Relaxed crystal structures

CaAg9Al2 (I41/amd), relaxed in r2SCAN:
{"group": "I4_1/amd", "origin": 2, "cell": {"a": 11.199, "c": 7.151}, "sites": [["Ca", "4a", 0, 0.75, 0.125], ["Ag", "4b", 0, 0.25, 0.375], ["Ag", "32i", 0.1217, 0.0489, 0.1827], ["Al", "8d", 0, 0, 0.5]]}

Ca2Ag3Zn (Cm), relaxed in r2SCAN:
{"group": "Cm", "cell": {"a": 10.794, "b": 4.621, "c": 7.303, "beta": 132.48}, "sites": [["Ca", "2a", 0, 0, 0], ["Ca", "2a", 0.0976, 0, 0.5943], ["Ag", "2a", 0.3757, 0, 0.1807], ["Ag", "2a", 0.401, 0, 0.605], ["Ag", "2a", 0.7097, 0, 0.398], ["Zn", "2a", 0.7164, 0, 0.0266]]}

Ca2Ag3Zn (Cm), relaxed in revTPSS:
{"group": "Cm", "cell": {"a": 10.69, "b": 4.605, "c": 7.226, "beta": 132.22}, "sites": [["Ca", "2a", 0, 0, 0], ["Ca", "2a", 0.1, 0, 0.596], ["Ag", "2a", 0.3771, 0, 0.1844], ["Ag", "2a", 0.4022, 0, 0.6046], ["Ag", "2a", 0.7111, 0, 0.3976], ["Zn", "2a", 0.7171, 0, 0.0282]]}

CaAg3In2 (C2/m), relaxed in r2SCAN:
{"group": "C2/m", "cell": {"a": 17.481, "b": 4.682, "c": 6.605, "beta": 102.56}, "sites": [["Ca", "4i", 0.1172, 0, 0.1495], ["Ag", "4i", 0.0708, 0, 0.6484], ["Ag", "4i", 0.3032, 0, 0.082], ["Ag", "4i", 0.3695, 0, 0.5061], ["In", "4i", 0.2319, 0, 0.6604], ["In", "4i", 0.4828, 0, 0.2133]]}

Li2CaAg2 (P4/mmm), relaxed in r2SCAN:
{"group": "P4/mmm", "cell": {"a": 4.152, "c": 6.188}, "sites": [["Li", "2e", 0, 0.5, 0.5], ["Ca", "1a", 0, 0, 0], ["Ag", "2h", 0.5, 0.5, 0.2222]]}

CaAg3Ga2 (Cmmm), relaxed in r2SCAN:
{"group": "Cmmm", "cell": {"a": 5.322, "b": 9.704, "c": 4.523}, "sites": [["Ca", "2a", 0, 0, 0], ["Ag", "2c", 0.5, 0, 0.5], ["Ag", "4i", 0, 0.3226, 0], ["Ga", "4f", 0.25, 0.25, 0.5]]}

Ca2Ag5 (Ibam), relaxed in r2SCAN:
{"group": "Ibam", "cell": {"a": 7.707, "b": 12.891, "c": 6.117}, "sites": [["Ca", "8j", 0.1881, 0.3961, 0], ["Ag", "4a", 0, 0, 0.25], ["Ag", "8g", 0, 0.2226, 0.25], ["Ag", "8j", 0.2278, 0.6395, 0]]}
